Relaxed point defects in Ti6CO2 (P-31m)

Each is one defect in a periodic cell, named by the atoms that it adds and removes. Nearby atoms may have rearranged, and its site needn't be the most stable one. Unless it was free, the lattice is the bulk crystal's, which may come from another functional.

One interstitial He atom (C6HeO12Ti36), relaxed in r2SCAN with the lattice free:
55
Lattice="0 -8.993 0 0.0072 0 9.5744 -7.7867 -13.4896 9.5686" pbc="T T T"
Ti -0.845 -4.497 1.148
Ti -0.875 -7.477 1.175
Ti -0.875 -1.516 1.175
O 0.001 -5.99 2.384
O 0.001 -3.003 2.384
Ti -1.716 -11.954 3.61
Ti -1.737 -8.993 3.612
Ti -1.716 -6.032 3.61
C -2.584 -4.497 4.743
C -0.013 -8.993 4.794
Ti -3.471 -8.993 5.944
Ti -3.481 -14.971 5.958
Ti -3.481 -12.008 5.958
Ti -0.888 -10.494 5.962
Ti -0.888 -7.492 5.962
Ti -0.862 -4.497 5.952
O -5.222 -14.993 7.175
O -5.222 -11.986 7.175
O -2.623 -10.49 7.166
O -2.623 -7.496 7.166
O -0.014 -5.996 7.168
O -0.014 -2.997 7.168
Ti -4.349 -16.483 8.374
Ti -4.349 -13.49 8.388
Ti -1.75 -11.985 8.371
Ti -4.349 -10.496 8.374
Ti -1.754 -8.993 8.389
Ti -1.75 -6.001 8.371
C -5.217 -17.986 9.553
C -2.599 -13.49 9.573
C -0.037 -8.993 9.57
Ti -6.053 -16.478 10.733
Ti -6.113 -13.49 10.737
Ti -3.454 -11.908 10.685
Ti -6.053 -10.502 10.733
Ti -3.497 -8.993 10.735
Ti -3.454 -6.078 10.685
He -3.382 -13.49 11.808
O -5.183 -14.968 11.954
O -5.183 -12.011 11.954
O -2.592 -10.477 11.963
O -2.592 -7.51 11.963
Ti -6.939 -20.992 13.183
Ti -6.921 -17.986 13.168
Ti -4.329 -16.49 13.168
Ti -6.939 -14.98 13.183
Ti -4.329 -10.489 13.168
Ti -4.45 -13.49 13.293
C -5.194 -17.986 14.342
Ti -6.069 -19.482 15.521
Ti -6.069 -16.49 15.521
Ti -6.069 -13.49 15.561
Ti -6.949 -20.979 17.966
Ti -6.936 -17.986 17.95
Ti -6.949 -14.993 17.966

One interstitial H atom (C8HO16Ti48), relaxed in r2SCAN with the lattice free:
73
Lattice="0 0 -9.5694 -5.1839 -8.9788 0 -5.1839 8.9788 0" pbc="T T T"
Ti -6.054 -4.507 -8.39
Ti -3.465 -3.009 -8.383
Ti -6.053 -1.518 -8.393
Ti -8.646 -0.014 -8.393
Ti -3.462 -0.022 -8.393
Ti -6.056 1.48 -8.39
Ti -0.869 1.482 -8.393
Ti -8.649 2.973 -8.383
Ti -3.468 2.976 -8.393
Ti -6.053 4.472 -8.383
Ti -3.468 5.968 -8.393
Ti -6.056 7.463 -8.39
O -5.197 -6.007 -7.176
O -5.197 -3.008 -7.176
O -7.784 -1.514 -7.176
O -2.6 -1.508 -7.176
O -7.784 1.473 -7.176
O -2.6 1.479 -7.176
O -5.187 2.972 -7.176
H -7.784 4.472 -7.176
O -5.187 5.971 -7.176
Ti -4.33 -4.507 -5.968
Ti -6.916 -3.011 -5.958
Ti -4.327 -1.515 -5.961
Ti -6.922 -0.014 -5.958
Ti -1.738 -0.022 -5.958
Ti -9.511 1.48 -5.961
Ti -4.33 1.482 -5.958
Ti -6.919 2.973 -5.968
Ti -1.732 2.976 -5.958
Ti -4.329 4.472 -5.961
Ti -6.919 5.97 -5.968
Ti -4.33 7.461 -5.958
C -5.192 -0.018 -4.783
C -7.784 4.472 -4.757
C -2.6 4.472 -4.783
C -5.192 8.961 -4.783
Ti -6.053 -4.507 -3.606
Ti -3.467 -3.006 -3.604
Ti -6.058 -1.517 -3.606
Ti -8.645 -0.018 -3.606
Ti -3.461 -0.018 -3.606
Ti -6.057 1.481 -3.606
Ti -0.874 1.481 -3.606
Ti -8.651 2.97 -3.604
Ti -3.465 2.972 -3.606
Ti -6.05 4.472 -3.604
Ti -3.465 5.971 -3.606
Ti -6.057 7.462 -3.606
O -5.194 -6.005 -2.391
O -5.194 -3.009 -2.391
O -7.784 -1.514 -2.391
O -2.6 -1.512 -2.391
O -7.784 1.476 -2.391
O -2.6 1.479 -2.391
O -5.19 2.974 -2.391
O -5.19 5.969 -2.391
Ti -4.334 -4.507 -1.178
Ti -6.919 -3.008 -1.176
Ti -4.326 -1.517 -1.176
Ti -6.923 -0.018 -1.176
Ti -1.739 -0.017 -1.176
Ti -9.51 1.481 -1.176
Ti -4.326 1.481 -1.176
Ti -6.917 2.97 -1.178
Ti -1.735 2.972 -1.176
Ti -4.331 4.472 -1.176
Ti -6.917 5.973 -1.178
Ti -4.326 7.462 -1.176
C -5.192 -0.017 0.001
C -7.784 4.472 -0.025
C -2.599 4.472 0.001
C -5.192 8.961 0.001

One interstitial Be atom (BeC8O16Ti48), relaxed in r2SCAN with the lattice free:
73
Lattice="0 0 -9.5544 -5.2042 -9.014 0 -5.2042 9.014 0" pbc="T T T"
C -10.406 -0.001 -9.449
Ti -6.15 -7.373 -8.44
Ti -6.079 -4.486 -8.406
Ti -8.662 -3.023 -8.389
Ti -3.481 -3.025 -8.406
Ti -6.046 -1.505 -8.406
Ti -8.511 -0.001 -8.44
Ti -3.488 -0.001 -8.389
Ti -6.046 1.504 -8.406
Ti -8.662 3.022 -8.389
Ti -3.481 3.023 -8.406
Ti -6.079 4.485 -8.406
Ti -6.15 7.372 -8.44
Be -10.406 -0.001 -7.383
O -5.209 -5.985 -7.186
O -5.202 -3.005 -7.178
O -7.779 -1.51 -7.186
O -2.619 -1.521 -7.186
O -7.779 1.509 -7.186
O -2.619 1.52 -7.186
O -5.202 3.004 -7.178
O -5.209 5.983 -7.186
Ti -6.952 -5.984 -5.973
Ti -4.337 -4.504 -5.963
Ti -6.933 -3.006 -5.963
Ti -9.508 -1.558 -5.976
Ti -4.337 -1.506 -5.963
Ti -6.907 -0.001 -5.973
Ti -1.796 -0.001 -5.976
Ti -4.337 1.505 -5.963
Ti -9.508 1.556 -5.976
Ti -6.933 3.004 -5.963
Ti -4.337 4.503 -5.963
Ti -6.952 5.982 -5.973
C -7.806 -4.506 -4.791
C -10.406 -0.001 -4.821
C -5.2 -0.001 -4.791
C -7.806 4.504 -4.791
Ti -6.066 -7.518 -3.615
Ti -6.063 -4.508 -3.62
Ti -8.668 -3.011 -3.603
Ti -3.471 -3 -3.62
Ti -6.073 -1.509 -3.62
Ti -8.679 -0.001 -3.615
Ti -3.474 -0.001 -3.603
Ti -6.073 1.508 -3.62
Ti -8.668 3.01 -3.603
Ti -3.471 2.998 -3.62
Ti -6.063 4.506 -3.62
Ti -6.066 7.517 -3.615
O -5.202 -6.014 -2.408
O -5.202 -3.005 -2.406
O -7.808 -1.502 -2.408
O -2.597 -1.501 -2.408
O -7.808 1.5 -2.408
O -2.597 1.499 -2.408
O -5.202 3.004 -2.406
O -5.202 6.012 -2.408
Ti -6.949 -5.99 -1.22
Ti -4.353 -4.515 -1.193
Ti -6.935 -2.986 -1.193
Ti -9.549 -1.485 -1.194
Ti -4.319 -1.515 -1.193
Ti -6.913 -0.001 -1.22
Ti -1.712 -0.001 -1.194
Ti -9.549 1.484 -1.194
Ti -4.319 1.513 -1.193
Ti -6.935 2.985 -1.193
Ti -4.353 4.514 -1.193
Ti -6.949 5.988 -1.22
C -7.813 -4.493 -0.024
C -5.186 -0.001 -0.024
C -7.813 4.492 -0.024

One interstitial F atom (C8FO16Ti48), relaxed in r2SCAN with the lattice free:
73
Lattice="0 0 -9.58 -5.1923 -8.9933 0 -5.1923 8.9933 0" pbc="T T T"
Ti -6.065 -4.507 -8.412
Ti -3.457 -2.997 -8.418
Ti -6.062 -1.51 -8.41
Ti -8.652 -0.024 -8.418
Ti -3.465 -0.011 -8.41
Ti -6.062 1.489 -8.41
Ti -0.868 1.485 -8.412
Ti -8.655 2.989 -8.412
Ti -3.48 2.988 -8.418
Ti -6.058 4.493 -8.41
Ti -3.474 5.985 -8.41
Ti -6.058 7.476 -8.41
O -5.196 -6.007 -7.237
O -5.193 -2.997 -7.203
O -7.793 -1.516 -7.199
O -2.595 -1.507 -7.199
O -7.783 1.479 -7.203
O -2.612 1.484 -7.203
O -5.201 2.99 -7.199
O -5.196 5.985 -7.188
Ti -4.306 -4.466 -6.039
Ti -6.926 -2.994 -5.978
Ti -1.738 -3.007 -5.973
Ti -4.328 -1.5 -5.979
Ti -6.92 -0.018 -5.979
Ti -1.748 -0.018 -5.978
Ti -9.499 1.445 -6.039
Ti -4.341 1.485 -5.979
Ti -6.915 2.979 -5.978
Ti -1.784 2.987 -6.039
Ti -4.331 4.482 -5.973
Ti -4.328 7.485 -5.973
C -5.196 -8.979 -4.798
F -5.196 -6.007 -4.798
C -7.771 -4.52 -4.798
C -2.622 -4.52 -4.798
C -5.196 -0.011 -4.798
Ti -6.087 -4.466 -3.557
Ti -3.466 -2.994 -3.618
Ti -6.064 -1.5 -3.617
Ti -0.873 -1.508 -3.624
Ti -8.645 -0.018 -3.618
Ti -3.473 -0.018 -3.617
Ti -0.893 1.445 -3.557
Ti -6.052 1.485 -3.617
Ti -8.609 2.987 -3.557
Ti -3.478 2.979 -3.618
Ti -6.062 4.482 -3.624
Ti -3.462 5.986 -3.624
O -5.196 -6.007 -2.36
O -5.199 -2.997 -2.393
O -7.797 -1.507 -2.398
O -2.6 -1.516 -2.398
O -7.78 1.484 -2.393
O -2.609 1.479 -2.393
O -5.191 2.99 -2.398
O -5.196 5.985 -2.409
Ti -4.328 -4.507 -1.185
Ti -6.935 -2.997 -1.179
Ti -4.33 -1.51 -1.186
Ti -6.928 -0.011 -1.186
Ti -1.741 -0.024 -1.179
Ti -9.524 1.485 -1.185
Ti -4.331 1.489 -1.186
Ti -6.913 2.988 -1.179
Ti -1.737 2.989 -1.185
Ti -4.335 4.493 -1.186
Ti -6.919 5.985 -1.186
Ti -4.335 7.476 -1.186
C -5.196 -0.011 -0.008
C -7.791 4.486 -0.008
C -2.601 4.486 -0.008
C -5.196 8.981 -0.008

One interstitial Al atom (AlC8O16Ti48), relaxed in r2SCAN with the lattice free:
73
Lattice="-0.0005 -0.0008 -9.6635 -5.2221 -9.0449 -0.0011 -5.2296 9.0492 0.0006" pbc="T T T"
C -7.812 4.507 -9.662
Ti -6.058 -7.529 -8.562
Ti -6.076 -1.532 -8.536
Ti -8.683 0.005 -8.473
Ti -3.484 -0.035 -8.481
Ti -6.065 1.455 -8.478
Ti -8.652 3 -8.468
Ti -6.076 4.529 -8.509
Ti -6.059 7.532 -8.475
Ti -3.431 -3.036 -8.447
Ti -3.611 6.175 -8.383
Ti -5.74 -4.54 -8.271
Ti -3.602 2.767 -8.3
O -5.169 -6.14 -7.217
O -5.17 -2.941 -7.214
O -7.764 -1.505 -7.235
O -2.56 -1.517 -7.243
O -2.508 1.435 -7.24
O -7.796 1.485 -7.247
O -5.286 3.024 -7.209
O -5.245 5.979 -7.086
Ti -6.948 -6.01 -6.041
Ti -4.281 -4.55 -6.022
Ti -6.934 -3.07 -6.035
Ti -9.552 -1.511 -6.038
Ti -4.293 -1.524 -6.012
Ti -6.939 -0.018 -6.022
Ti -1.723 -0.027 -6.025
Ti -9.52 1.494 -6.026
Ti -4.324 1.464 -6.032
Ti -6.95 2.962 -5.983
Ti -4.301 4.484 -5.993
Ti -6.95 6.022 -5.988
C -10.414 -0.013 -4.856
C -7.792 -4.547 -4.838
C -5.192 -0.019 -4.837
C -7.808 4.501 -4.819
Ti -6.035 -7.587 -3.654
Ti -8.646 -3.042 -3.681
Ti -8.652 0.014 -3.692
Ti -3.439 -0.044 -3.663
Ti -6.066 1.494 -3.653
Ti -6.081 7.528 -3.686
Ti -6.103 -4.547 -3.635
Ti -3.45 -3.019 -3.65
Ti -6.042 -1.511 -3.642
Ti -8.666 2.973 -3.649
Ti -3.42 3.015 -3.64
Ti -6.08 4.504 -3.637
O -5.191 6.073 -2.588
O -5.101 -6.023 -2.459
O -7.874 -1.458 -2.466
O -2.65 1.423 -2.461
O -5.109 -3.07 -2.435
O -2.578 -1.549 -2.431
O -7.797 1.485 -2.427
O -5.191 2.951 -2.44
Ti -6.773 -6.328 -1.405
Ti -6.809 -2.789 -1.374
Ti -4.543 4.56 -1.291
Ti -4.324 -1.489 -1.194
Ti -6.905 0 -1.197
Ti -1.698 -0.035 -1.227
Ti -9.536 1.469 -1.207
Ti -6.958 2.993 -1.202
Ti -6.942 6.002 -1.198
Ti -4.35 7.518 -1.165
Ti -4.343 -4.558 -1.114
Ti -4.324 1.504 -1.139
Al -7.677 -4.613 -0.006
C -10.421 -0.013 -0.013
C -5.193 -0.018 -0.006
C -5.238 6.038 -0.005

One interstitial N atom (C8NO16Ti48), relaxed in r2SCAN with the lattice free:
73
Lattice="0 0 -9.5906 -5.1846 -8.98 0 -5.1846 8.98 0" pbc="T T T"
Ti -6.026 -7.451 -8.428
Ti -3.494 -5.986 -8.428
Ti -6.028 -4.526 -8.428
Ti -3.443 -2.977 -8.392
Ti -6.037 -1.496 -8.424
Ti -8.629 -0.019 -8.392
Ti -3.461 0.007 -8.424
Ti -6.05 1.487 -8.424
Ti -3.475 2.993 -8.392
Ti -6.041 4.502 -8.418
Ti -3.468 5.985 -8.418
Ti -6.039 7.471 -8.418
O -5.201 -3.006 -7.202
O -7.765 -1.518 -7.201
O -2.577 -1.479 -7.201
O -7.776 1.517 -7.202
O -2.571 1.486 -7.202
O -5.206 2.994 -7.201
O -5.183 5.986 -7.196
O -5.183 -5.987 -7.074
Ti -4.31 -4.481 -5.966
Ti -6.911 -2.984 -5.97
Ti -9.5 -1.503 -5.983
Ti -4.315 -1.496 -5.986
Ti -6.912 -0.005 -5.986
Ti -1.735 -0.006 -5.97
Ti -9.499 1.483 -5.966
Ti -4.322 1.499 -5.986
Ti -6.902 2.987 -5.97
Ti -1.739 2.995 -5.966
Ti -4.325 4.489 -5.983
Ti -6.908 5.992 -5.983
C -5.183 -0.001 -4.8
C -7.762 4.497 -4.8
C -2.603 4.497 -4.8
C -5.183 8.964 -4.8
Ti -6.055 -4.481 -3.633
Ti -8.642 -2.988 -3.617
Ti -3.454 -2.984 -3.63
Ti -6.051 -1.496 -3.614
Ti -8.63 -0.006 -3.63
Ti -3.454 -0.005 -3.614
Ti -6.044 1.499 -3.614
Ti -0.866 1.483 -3.633
Ti -8.626 2.995 -3.633
Ti -3.463 2.987 -3.63
Ti -6.04 4.489 -3.617
Ti -6.05 7.477 -3.617
O -5.183 -5.987 -2.525
O -5.164 -3.006 -2.397
O -7.788 -1.479 -2.399
O -2.6 -1.518 -2.399
O -7.794 1.486 -2.397
O -2.589 1.517 -2.397
O -5.16 2.994 -2.399
O -5.183 5.986 -2.404
Ti -4.339 -7.451 -1.172
Ti -6.872 -5.986 -1.172
Ti -4.337 -4.526 -1.172
Ti -6.922 -2.977 -1.207
Ti -4.328 -1.496 -1.175
Ti -6.905 0.007 -1.175
Ti -1.736 -0.019 -1.207
Ti -4.315 1.487 -1.175
Ti -6.89 2.993 -1.207
Ti -4.324 4.502 -1.181
Ti -6.897 5.985 -1.181
Ti -4.326 7.471 -1.181
C -5.183 -8.977 -0.004
N -5.183 -5.987 -0.004
C -7.771 -4.493 -0.004
C -2.594 -4.493 -0.004
C -5.183 -0.001 -0.004
